Relaxed structures from a DFT study of these cases:
- an N vacancy with added 2 H near the interface of SiO2 on GaN(1-100)
- an N vacancy near the interface of SiO2 on GaN(1-100)

They can include metastable forms and reference structures, such as a clean host or a free molecule. Learned potentials proposed many of the starting structures, and made any amorphous part.

A periodic cell (Ga80H4N79O70Si35, charge +1), relaxed in r2SCAN:
268
Lattice="12.7344 0 0 0 10.3688 0 -0.7418 0.9081 25.2844" pbc="T T T"
N 10.85 4.707 0.523
Ga 10.872 2.731 0.62
N 4.547 4.834 0.604
Ga 10.908 7.937 0.649
Ga 1.368 8.041 0.606
N 10.825 9.891 0.637
N 1.436 10.028 0.585
Ga 1.373 2.794 0.658
N 7.684 4.621 0.721
N 1.358 4.75 0.662
Ga 7.716 8.013 0.682
Ga 4.567 2.881 0.779
Ga 4.522 8.051 0.764
N 4.596 10.009 0.806
Ga 7.704 2.702 0.937
N 7.673 9.976 0.895
Ga 12.496 0.241 1.48
Ga 12.461 5.433 1.498
N 12.49 2.19 1.57
Ga 6.131 5.432 1.644
Ga 9.294 5.375 1.592
Ga 2.942 5.481 1.569
N 9.314 7.321 1.629
N 12.524 7.384 1.59
Ga 9.317 0.213 1.713
Ga 2.961 0.285 1.668
N 2.953 2.237 1.661
N 9.369 2.156 1.735
N 2.902 7.422 1.657
N 6.13 7.373 1.663
Ga 6.12 0.268 1.815
N 6.082 2.208 1.82
Ga 12.487 2.836 3.405
N 2.946 4.822 3.418
N 9.312 4.785 3.448
N 12.482 4.797 3.365
Ga 12.504 8.025 3.416
N 12.5 9.987 3.365
Ga 9.34 2.833 3.521
Ga 2.941 2.867 3.477
N 6.122 4.814 3.489
Ga 2.921 8.037 3.479
Ga 6.132 8.013 3.496
Ga 9.319 7.989 3.458
N 9.322 9.943 3.521
N 2.941 9.995 3.482
Ga 6.12 2.865 3.588
N 6.123 9.961 3.593
Ga 1.328 0.268 4.346
Ga 1.333 5.449 4.326
Ga 10.918 5.439 4.344
Ga 7.739 0.246 4.435
Ga 10.934 0.243 4.361
Ga 4.516 0.267 4.429
N 1.335 2.222 4.367
N 4.509 2.22 4.442
N 7.741 2.204 4.444
N 10.936 2.198 4.405
Ga 7.73 5.442 4.391
Ga 4.518 5.461 4.383
N 1.334 7.399 4.394
N 4.52 7.404 4.405
N 7.73 7.385 4.415
N 10.926 7.387 4.378
Ga 1.34 2.865 6.195
Ga 4.53 2.872 6.249
Ga 10.912 2.858 6.22
N 1.343 4.819 6.184
N 4.532 4.823 6.231
N 7.728 4.813 6.237
N 10.907 4.812 6.2
Ga 1.348 8.046 6.22
Ga 4.531 8.046 6.235
Ga 7.727 8.038 6.246
Ga 10.917 8.037 6.21
N 1.342 10.002 6.196
N 10.917 9.991 6.212
Ga 7.735 2.861 6.257
N 4.528 9.996 6.25
N 7.729 9.989 6.265
Ga 2.932 0.279 7.115
Ga 6.124 0.271 7.143
Ga 9.329 0.268 7.132
Ga 12.498 0.27 7.12
N 2.928 2.231 7.13
N 12.494 2.223 7.139
Ga 2.927 5.469 7.122
Ga 6.13 5.464 7.139
Ga 9.327 5.458 7.135
Ga 12.495 5.462 7.115
N 6.135 2.229 7.159
N 9.327 2.224 7.175
N 2.939 7.417 7.157
N 6.123 7.413 7.171
N 9.333 7.408 7.155
N 12.5 7.411 7.162
Ga -0.25 2.882 8.949
Ga 2.95 2.89 8.938
N 2.951 10.015 8.948
Ga 6.138 2.883 8.977
Ga 9.309 2.88 8.998
N -0.243 4.83 8.97
N 2.928 4.839 8.97
N 6.134 4.837 8.992
N 9.326 4.829 8.994
Ga -0.225 8.049 8.998
Ga 2.948 8.066 8.995
Ga 6.115 8.061 9.006
Ga 9.342 8.052 8.988
N -0.238 10.01 8.97
N 6.121 10.01 8.974
N 9.309 10.01 8.978
N 1.349 2.242 9.832
Ga 10.893 10.648 9.847
Ga 1.383 10.654 9.831
N 4.544 2.236 9.861
N 10.905 2.237 9.92
Ga 1.337 5.514 9.882
Ga 4.523 5.493 9.877
Ga 7.727 5.465 9.891
Ga 10.924 5.48 9.893
N 1.386 7.446 9.938
N 7.741 7.412 9.886
N 10.917 7.42 9.95
Ga 4.528 10.644 9.886
Ga 7.701 10.675 9.863
N 7.716 2.265 9.955
N 4.515 7.439 9.967
Ga 1.398 2.945 11.599
Ga 4.544 2.903 11.656
Ga 10.883 2.895 11.735
N 1.311 4.903 11.723
N 4.526 4.859 11.691
Ga 7.756 8.107 11.668
N 1.398 10.028 11.684
N 4.503 10.011 11.703
N 7.689 10.042 11.673
N 10.898 10.028 11.732
Ga 7.684 2.891 11.808
N 10.896 4.828 11.775
N 7.762 4.851 11.795
Ga 1.088 8.079 11.822
Ga 4.485 8.072 11.834
Ga 11.192 8.05 11.836
Ga -0.208 10.727 12.289
N 2.943 2.277 12.5
Ga 9.347 5.633 12.528
N -0.183 2.218 12.555
N 9.31 2.22 12.647
N 6.2 7.4 12.594
Ga 9.275 10.655 12.585
N 6.081 2.202 12.736
Ga 2.938 5.498 12.666
Ga 6.1 5.455 12.659
N 9.372 7.541 12.723
Ga 6.089 10.6 12.66
Ga 2.953 10.657 12.694
Ga -0.232 5.239 12.837
N 3.027 7.42 13.096
H 9.338 2.474 13.637
O 11.922 6.735 13.733
Si 2.883 2.899 14.143
O 2.788 4.483 14.146
O 6.034 4.474 14.192
Si 6.243 8.017 14.244
O 5.982 9.594 14.183
O 9.084 9.904 14.202
H 2.827 10.303 14.162
Si 0.039 2.618 14.253
Si 5.765 2.907 14.349
O -0.27 4.171 14.327
Si 9.103 8.32 14.346
O 1.534 2.225 14.743
O 4.271 2.433 14.809
O 5.095 7.094 14.922
Si 3.508 7.511 14.861
O 7.703 7.676 14.873
O 11.735 1.648 15.045
O 10.106 5.406 15.176
Si 11.21 6.645 15.179
O 10.301 7.967 15.351
O 6.657 2.235 15.485
O 3.606 8.938 15.67
O 2.642 6.524 15.824
O 8.186 4.062 16.391
O -0.476 6.634 16.364
Si 11.495 1.986 16.624
Si 9.679 4.601 16.553
O 10.616 3.319 16.704
Si 7.412 2.704 16.824
O 8.321 1.411 17.086
O 0.195 2.341 17.252
Si 3.858 9.112 17.279
O 10.798 0.773 17.414
Si 2.732 6.363 17.461
O 0.42 8.925 17.517
Si -0.012 7.37 17.729
O 2.732 10.205 17.698
O 9.84 5.571 17.806
O 3.639 7.627 17.918
O 3.378 4.983 18
O 5.257 9.583 17.967
O 6.579 3.069 18.147
O 1.266 6.468 18.141
Si 9.37 0.92 18.187
Si 1.391 9.792 18.502
Si 0.514 2.284 18.841
O 11.501 7.361 18.77
O 8.944 9.884 18.791
O 1.769 3.202 19.12
Si 10.188 6.478 19.096
O 0.747 0.725 19.18
O 9.467 2.106 19.294
O 4.317 2.865 19.312
Si 3.156 3.97 19.261
O 8.887 7.373 19.399
Si 5.879 2.56 19.517
Si 5.595 9.839 19.562
O 6.116 0.988 19.714
O 11.992 2.841 19.683
O 1.819 8.78 19.664
Si 8.478 8.841 19.931
O 6.856 8.93 20.077
Si 10.661 2.262 20.392
O 10.585 5.575 20.364
O 4.234 9.659 20.452
O 3.126 4.733 20.678
O 6.468 3.278 20.848
Si 2.926 8.745 20.831
O 10.981 0.77 20.873
O 3.519 7.275 20.959
O 5.543 5.689 21.183
O 8.245 5.134 21.325
O 9.347 9.12 21.283
O 10.166 3.281 21.537
Si 3.949 5.845 21.488
Si 6.726 4.669 21.626
Si 9.825 4.863 21.59
O 12.016 8.892 21.828
Si 10.703 9.858 21.814
O 2.037 9.112 22.117
Si 0.568 9.24 22.794
O 10.377 5.486 22.995
O 3.527 5.737 23.064
O 0.304 10.833 23.095
O 6.633 4.657 23.245
O 10.527 10.464 23.295
O 2.609 0.887 23.822
O 8.194 11.035 23.811
O 5.41 11.069 23.872
O 8.264 6.58 23.957
O 5.619 6.844 24.13
Si 1.07 1.272 24.238
Si 9.857 6.413 24.218
O 0.553 8.395 24.166
Si 9.72 1.048 24.28
O 0.749 2.835 24.344
Si 6.876 5.865 24.28
Si 4.024 6.607 24.33
O 10.045 2.617 24.382
O 10.428 7.888 24.383
Si 6.843 1.159 24.536
Si 4.01 1.301 24.48
O 4.058 2.896 24.523
O 3.439 8.08 24.484
H 7.054 8.727 24.459
O 6.949 2.728 24.67
H 0.632 6.013 24.985

A periodic cell (Ga80H4N79O70Si35, net moment 1 μB), relaxed in r2SCAN:
268
Lattice="12.7344 0 0 0 10.3688 0 -0.7418 0.9081 25.2844" pbc="T T T"
N 10.901 4.709 0.408
Ga 10.911 2.735 0.587
N 4.579 4.845 0.625
Ga 10.938 7.942 0.648
Ga 1.396 8.047 0.601
N 10.856 9.896 0.64
N 1.468 10.038 0.594
Ga 1.409 2.799 0.683
N 7.72 4.612 0.689
N 1.401 4.752 0.665
Ga 7.745 8.021 0.68
Ga 4.598 2.887 0.799
Ga 4.556 8.065 0.8
N 4.627 10.019 0.822
Ga 7.738 2.702 0.941
N 7.703 9.991 0.894
Ga 12.525 0.241 1.491
Ga 9.343 5.366 1.538
Ga 12.487 5.427 1.467
N 12.516 2.191 1.568
Ga 6.178 5.428 1.647
Ga 2.973 5.483 1.592
N 9.345 7.314 1.617
N 12.553 7.379 1.582
Ga 9.351 0.214 1.718
Ga 2.99 0.285 1.687
N 2.987 2.236 1.679
N 9.412 2.158 1.719
N 2.925 7.424 1.665
N 6.169 7.372 1.674
Ga 6.154 0.27 1.832
N 6.117 2.209 1.829
N 12.508 4.785 3.344
Ga 12.514 2.823 3.41
N 2.975 4.81 3.43
N 9.351 4.774 3.411
Ga 12.535 8.007 3.418
N 12.531 9.971 3.368
Ga 9.376 2.822 3.516
Ga 2.97 2.854 3.5
N 6.158 4.801 3.488
Ga 2.946 8.024 3.495
Ga 6.167 7.999 3.511
Ga 9.353 7.97 3.456
N 9.354 9.928 3.518
N 2.969 9.982 3.493
Ga 6.154 2.852 3.604
N 6.154 9.948 3.604
Ga 1.355 5.427 4.336
Ga 10.948 5.417 4.341
Ga 1.355 0.247 4.366
Ga 7.775 0.226 4.449
Ga 10.966 0.221 4.374
N 1.359 2.203 4.374
N 7.78 2.185 4.444
N 10.965 2.178 4.405
Ga 4.552 5.441 4.396
Ga 7.773 5.42 4.387
N 1.359 7.378 4.403
N 4.55 7.386 4.407
N 7.768 7.364 4.415
N 10.958 7.366 4.377
Ga 4.543 0.247 4.45
N 4.54 2.201 4.452
Ga 1.363 2.831 6.215
Ga 10.942 2.823 6.232
N 1.365 4.787 6.188
N 4.562 4.79 6.234
N 7.764 4.78 6.229
N 10.937 4.779 6.194
Ga 1.373 8.011 6.241
Ga 4.559 8.014 6.246
Ga 10.954 8.003 6.22
N 1.369 9.968 6.207
N 10.951 9.957 6.215
Ga 4.554 2.838 6.27
Ga 7.77 2.826 6.269
Ga 7.761 8.005 6.252
N 4.547 9.965 6.265
N 7.762 9.957 6.272
N 2.95 2.191 7.142
Ga 2.954 5.426 7.135
Ga 12.518 5.419 7.142
N 6.164 2.191 7.16
N 9.36 2.185 7.182
N 12.52 2.183 7.151
Ga 6.166 5.422 7.15
Ga 9.359 5.411 7.152
N -0.207 7.37 7.182
N 2.971 7.377 7.164
N 6.154 7.372 7.163
N 9.367 7.364 7.153
Ga -0.207 10.597 7.151
Ga 2.948 10.606 7.157
Ga 6.15 10.603 7.154
Ga 9.367 10.598 7.155
Ga -0.226 2.822 8.979
Ga 2.958 2.828 8.967
Ga 6.163 2.835 8.989
Ga 9.345 2.821 9.023
N -0.225 4.776 8.986
N 2.955 4.782 8.971
N 6.169 4.788 8.993
N 9.352 4.772 8.997
Ga -0.178 8.004 9.032
Ga 2.983 8.021 9.01
Ga 6.147 8.008 9.003
Ga 9.366 8.005 8.98
N -0.209 9.952 8.983
N 2.953 9.967 8.985
N 6.14 9.958 8.974
N 9.357 9.96 8.989
N 1.365 2.171 9.858
N 4.564 2.177 9.862
N 7.739 2.204 9.947
N 10.934 2.181 9.947
Ga 1.367 5.437 9.909
Ga 4.554 5.435 9.88
Ga 7.767 5.397 9.937
N 7.768 7.351 9.871
Ga 1.367 10.577 9.936
Ga 4.546 10.586 9.905
Ga 7.731 10.616 9.859
Ga 10.957 10.593 9.915
Ga 10.932 5.38 9.953
N 10.954 7.338 9.95
N 1.424 7.377 9.957
N 4.559 7.386 9.981
Ga 1.353 2.814 11.654
Ga 4.542 2.842 11.659
N 1.334 4.813 11.736
N 4.548 4.796 11.685
Ga 7.751 8.029 11.658
Ga 10.846 7.989 11.742
N 10.931 9.913 11.729
N 4.53 9.952 11.726
N 7.7 9.972 11.654
Ga 7.707 2.834 11.806
Ga 10.955 2.798 11.794
N 7.782 4.775 11.803
N 10.896 4.766 11.811
N 1.383 9.929 11.753
Ga 1.512 7.993 11.899
Ga 4.603 8.016 11.861
N 2.949 2.21 12.523
N -0.173 2.034 12.637
N 9.327 2.141 12.634
N 6.263 7.323 12.648
Ga 9.3 10.586 12.555
N 6.086 2.14 12.714
Ga 2.972 5.425 12.681
Ga 6.135 5.373 12.658
N 9.281 7.432 12.703
Ga 6.126 10.547 12.664
Ga 2.955 10.598 12.716
Ga -0.24 5.277 12.787
Ga 9.334 5.44 12.824
Ga -0.22 10.315 12.854
O 12.088 7.163 13.112
N 3.236 7.343 13.155
H 9.346 2.386 13.627
Si 2.893 2.844 14.165
O 2.845 4.429 14.165
O 5.985 4.406 14.191
O 6.077 9.539 14.188
O 9.075 9.84 14.17
H 2.852 10.253 14.191
Si 0.042 2.659 14.252
Si 5.758 2.831 14.321
O -0.224 4.24 14.28
Si 6.377 7.972 14.293
Si 9.175 8.25 14.295
Si 12.063 8.231 14.468
O 9.506 5.089 14.604
O 1.525 2.243 14.795
O 4.277 2.347 14.822
Si 3.688 7.479 14.909
O 5.265 7.082 15.048
O 7.827 7.638 14.956
O 11.706 1.785 15.104
O 10.559 7.98 15.069
O 6.688 2.14 15.413
O 0.182 7.606 15.689
O 3.702 8.928 15.696
O 2.863 6.457 15.847
Si 9.394 4.7 16.158
O 10.414 3.503 16.539
O 7.93 4.124 16.49
Si 11.396 2.257 16.62
Si 7.291 2.692 16.8
O 8.279 1.475 17.114
O 0.058 2.707 17.283
O 9.659 5.839 17.269
Si 0.081 7.703 17.334
Si 3.906 9.186 17.297
O 10.797 1.027 17.474
Si 2.764 6.455 17.473
O 0.386 9.273 17.585
O 2.812 10.328 17.671
O 1.206 6.664 17.865
O 6.316 2.94 18.045
O 3.614 7.738 17.982
O 5.3 9.643 18.013
O 11.46 7.378 18.133
Si 9.355 1.088 18.213
O 3.377 5.138 18.172
Si 1.457 10.038 18.511
Si 10.137 6.576 18.616
Si 0.438 2.534 18.844
O 9.005 10.044 18.826
O 0.864 1.012 19.139
O 8.93 7.526 19.117
O 1.62 3.527 19.168
O 9.382 2.265 19.327
O 4.146 2.823 19.324
Si 3.104 4.047 19.346
Si 5.732 2.577 19.497
Si 5.628 9.864 19.613
O 1.826 9.008 19.673
O 11.923 2.954 19.753
Si 8.544 8.903 19.85
O 6.033 1.04 19.856
O 10.475 5.662 19.938
O 6.931 8.99 20.069
Si 10.57 2.411 20.425
O 4.304 9.568 20.522
O 6.372 3.47 20.698
O 3.193 4.659 20.827
Si 2.91 8.774 20.83
O 3.293 7.226 20.887
O 10.862 0.922 20.951
O 8.179 5.366 21.129
O 5.503 5.883 21.225
O 9.425 9.085 21.216
Si 9.78 5.118 21.311
O 10.082 3.53 21.475
Si 6.702 4.825 21.516
Si 3.901 5.905 21.525
O 12.061 9 21.763
Si 10.709 9.915 21.788
O 2.063 9.149 22.143
O 10.362 5.787 22.7
Si 0.582 9.297 22.784
O 6.717 4.686 23.14
O 3.491 5.813 23.1
O 0.319 10.886 23.106
O 10.534 10.427 23.305
O 2.635 0.898 23.839
O 8.218 11.057 23.815
O 8.278 6.611 23.937
O 5.434 11.084 23.88
Si 9.884 6.477 24.097
O 5.64 6.821 24.125
O 0.546 8.436 24.148
Si 6.908 5.852 24.24
Si 9.752 1.042 24.28
Si 1.101 1.297 24.255
O 10.102 2.607 24.356
O 0.793 2.86 24.361
Si 4.047 6.634 24.364
O 10.444 7.939 24.363
Si 6.867 1.182 24.537
Si 4.036 1.311 24.496
O 4.08 2.907 24.538
O 3.488 8.117 24.511
H 7.053 8.737 24.456
O 6.957 2.756 24.656
H 0.691 5.998 24.983

A periodic cell (Ga80H4N79O70Si35, net moment 1 μB), relaxed in r2SCAN:
268
Lattice="12.7344 0 0 0 10.3688 0 -0.7418 0.9081 25.2844" pbc="T T T"
N 10.852 4.715 0.516
Ga 10.872 2.74 0.625
N 4.549 4.84 0.6
Ga 1.368 8.047 0.606
N 10.822 9.9 0.643
N 1.436 10.035 0.581
Ga 1.373 2.8 0.659
N 7.686 4.626 0.718
N 1.358 4.755 0.658
Ga 10.906 7.945 0.652
Ga 7.715 8.018 0.68
Ga 4.568 2.886 0.779
Ga 4.522 8.056 0.763
N 4.596 10.014 0.801
Ga 7.704 2.707 0.939
N 7.671 9.982 0.892
Ga 12.496 0.246 1.486
Ga 12.462 5.438 1.5
N 12.49 2.196 1.568
Ga 6.132 5.436 1.646
Ga 9.295 5.38 1.592
Ga 2.943 5.486 1.569
N 9.312 7.326 1.625
N 12.524 7.39 1.585
Ga 9.314 0.22 1.718
Ga 2.961 0.29 1.668
N 2.953 2.241 1.656
N 9.368 2.163 1.734
N 2.902 7.426 1.651
N 6.13 7.377 1.658
Ga 6.119 0.273 1.816
N 6.081 2.212 1.817
Ga 12.486 2.838 3.408
N 2.945 4.824 3.411
N 9.31 4.787 3.442
N 12.48 4.799 3.36
Ga 12.502 8.027 3.417
N 12.498 9.988 3.361
Ga 9.337 2.836 3.524
Ga 2.939 2.869 3.478
N 6.12 4.815 3.483
Ga 2.92 8.039 3.478
Ga 6.13 8.015 3.496
Ga 9.316 7.991 3.459
N 9.318 9.945 3.518
N 2.939 9.996 3.475
Ga 6.118 2.866 3.59
N 6.121 9.963 3.588
Ga 1.327 0.268 4.348
Ga 1.332 5.448 4.327
Ga 10.916 5.439 4.345
Ga 7.736 0.246 4.44
Ga 10.932 0.243 4.364
Ga 4.513 0.267 4.431
N 1.334 2.222 4.36
N 4.507 2.22 4.437
N 7.738 2.204 4.439
N 10.934 2.199 4.398
Ga 7.728 5.442 4.392
Ga 4.516 5.46 4.384
N 1.333 7.398 4.385
N 4.518 7.404 4.397
N 7.726 7.385 4.408
N 10.923 7.387 4.368
Ga 1.337 2.86 6.198
Ga 10.909 2.852 6.222
N 1.341 4.814 6.175
N 4.529 4.818 6.222
N 7.723 4.809 6.229
N 10.902 4.807 6.191
Ga 1.345 8.043 6.219
Ga 4.527 8.043 6.235
Ga 7.722 8.036 6.247
Ga 10.911 8.034 6.207
N 1.339 9.998 6.185
N 4.523 9.992 6.243
N 10.912 9.987 6.201
Ga 4.525 2.867 6.252
Ga 7.731 2.855 6.26
N 7.725 9.985 6.26
Ga 2.925 0.272 7.123
Ga 6.119 0.264 7.145
Ga 9.328 0.261 7.14
Ga 12.494 0.262 7.124
N 2.925 2.225 7.123
N 12.491 2.216 7.128
Ga 2.924 5.463 7.123
Ga 6.125 5.457 7.139
Ga 9.323 5.452 7.137
Ga 12.492 5.454 7.115
N 2.936 7.41 7.145
N 9.326 7.401 7.143
N 12.494 7.402 7.141
N 6.13 2.222 7.153
N 9.323 2.218 7.166
N 6.117 7.406 7.164
Ga -0.255 2.867 8.95
Ga 2.939 2.874 8.944
N -0.244 9.994 8.949
N 2.937 10.009 8.94
Ga 6.132 2.869 8.98
Ga 9.31 2.863 9.002
N -0.247 4.818 8.956
N 2.927 4.825 8.958
N 6.128 4.824 8.982
N 9.318 4.815 8.983
Ga -0.236 8.04 8.985
Ga 2.939 8.064 8.993
Ga 6.106 8.05 9.009
Ga 9.337 8.05 8.984
N 6.114 9.998 8.966
N 9.312 10.004 8.97
N 1.342 2.231 9.821
N 4.538 2.219 9.856
N 7.71 2.249 9.946
N 10.903 2.227 9.905
Ga 1.335 5.496 9.879
Ga 4.516 5.479 9.875
Ga 7.721 5.45 9.886
Ga 10.921 5.461 9.89
N 1.375 7.425 9.903
N 7.734 7.397 9.876
N 10.905 7.399 9.923
Ga 1.352 10.64 9.864
Ga 4.514 10.626 9.885
Ga 10.916 10.632 9.883
Ga 7.702 10.656 9.859
N 4.507 7.425 9.962
Ga 1.356 2.89 11.611
Ga 10.913 2.838 11.741
Ga 4.527 2.88 11.658
N 4.524 4.836 11.683
N 1.317 4.878 11.708
Ga 7.748 8.09 11.664
N 1.384 10.015 11.658
N 4.503 9.99 11.696
N 7.678 10.022 11.664
N 10.9 10.018 11.704
Ga 7.685 2.867 11.807
N 7.755 4.829 11.782
N 10.894 4.798 11.759
Ga 1.039 8.104 11.77
Ga 4.476 8.054 11.839
Ga 11.176 8.068 11.81
N 2.93 2.252 12.496
Ga 9.349 5.611 12.499
N -0.192 2.184 12.569
N 9.307 2.192 12.63
N 6.197 7.375 12.595
Ga 9.295 10.62 12.556
N 6.076 2.18 12.733
Ga 6.096 5.431 12.654
Ga 2.929 5.478 12.662
N 9.363 7.515 12.71
Ga -0.205 10.539 12.703
Ga 2.916 10.619 12.67
Ga 6.082 10.577 12.653
Ga -0.231 5.242 12.804
N 3.058 7.387 13.108
H 9.341 2.429 13.623
O 11.921 6.737 13.71
Si 2.872 2.872 14.138
O 2.819 4.46 14.143
H 2.855 10.291 14.148
Si 0.025 2.644 14.237
O 6.032 4.449 14.189
Si 6.248 7.994 14.243
O 5.983 9.571 14.179
O 9.061 9.883 14.181
Si 5.753 2.881 14.344
O -0.218 4.213 14.316
Si 9.101 8.301 14.329
O 1.515 2.229 14.754
O 4.263 2.403 14.807
O 5.109 7.079 14.949
Si 3.521 7.491 14.851
O 7.707 7.652 14.872
O 11.66 1.802 15.094
O 10.141 5.387 15.183
Si 11.225 6.644 15.157
O 10.294 7.949 15.341
O 6.644 2.219 15.495
O 3.611 8.919 15.67
O 2.64 6.517 15.821
O 8.224 4.034 16.341
O -0.473 6.646 16.357
Si 9.686 4.636 16.57
Si 11.511 2.076 16.679
Si 7.424 2.707 16.808
O 10.667 3.421 16.897
O 8.329 1.419 17.106
O 0.239 2.357 17.284
Si 3.859 9.098 17.272
O 10.821 0.841 17.455
Si 2.721 6.362 17.451
O 0.414 8.933 17.535
Si -0.02 7.377 17.721
O 2.739 10.196 17.7
O 9.729 5.668 17.787
O 3.637 7.616 17.922
O 3.356 4.975 17.987
O 5.256 9.573 17.967
O 6.606 3.108 18.136
O 1.258 6.476 18.142
Si 9.384 0.946 18.208
Si 1.4 9.789 18.508
O 11.489 7.366 18.763
O 8.972 9.9 18.808
Si 0.536 2.28 18.873
Si 10.164 6.505 19.091
O 0.768 0.719 19.207
O 1.79 3.189 19.189
O 9.456 2.115 19.339
O 4.342 2.905 19.319
Si 3.162 3.987 19.266
Si 5.903 2.59 19.499
O 8.885 7.403 19.465
Si 5.594 9.866 19.552
O 6.125 1.014 19.675
O 12.007 2.839 19.705
O 1.836 8.773 19.668
Si 8.478 8.88 19.956
O 6.857 8.971 20.09
O 10.579 5.563 20.33
Si 10.671 2.274 20.41
O 4.235 9.708 20.451
O 3.134 4.785 20.665
O 6.494 3.285 20.843
Si 2.943 8.773 20.835
O 10.998 0.786 20.897
O 3.577 7.323 20.992
O 5.562 5.695 21.18
O 8.258 5.144 21.336
O 9.334 9.167 21.316
Si 3.972 5.872 21.488
O 10.189 3.297 21.558
Si 6.741 4.674 21.627
Si 9.84 4.878 21.584
O 12.014 8.899 21.836
Si 10.707 9.877 21.833
O 2.04 9.13 22.116
Si 0.572 9.251 22.793
O 10.395 5.519 22.979
O 3.539 5.743 23.061
O 0.309 10.844 23.092
O 6.635 4.66 23.245
O 10.541 10.477 23.317
O 2.61 0.897 23.82
O 8.197 11.044 23.811
O 8.268 6.579 23.95
O 5.411 11.077 23.868
O 5.625 6.85 24.126
Si 1.071 1.281 24.238
Si 9.862 6.424 24.214
O 0.559 8.404 24.163
Si 9.72 1.059 24.29
O 0.75 2.844 24.342
Si 6.88 5.868 24.279
Si 4.03 6.614 24.329
O 10.041 2.628 24.385
O 10.423 7.903 24.382
Si 6.844 1.165 24.536
Si 4.011 1.308 24.48
O 4.06 2.903 24.521
O 3.446 8.088 24.478
H 7.057 8.736 24.457
O 6.949 2.734 24.669
H 0.631 6.019 24.982
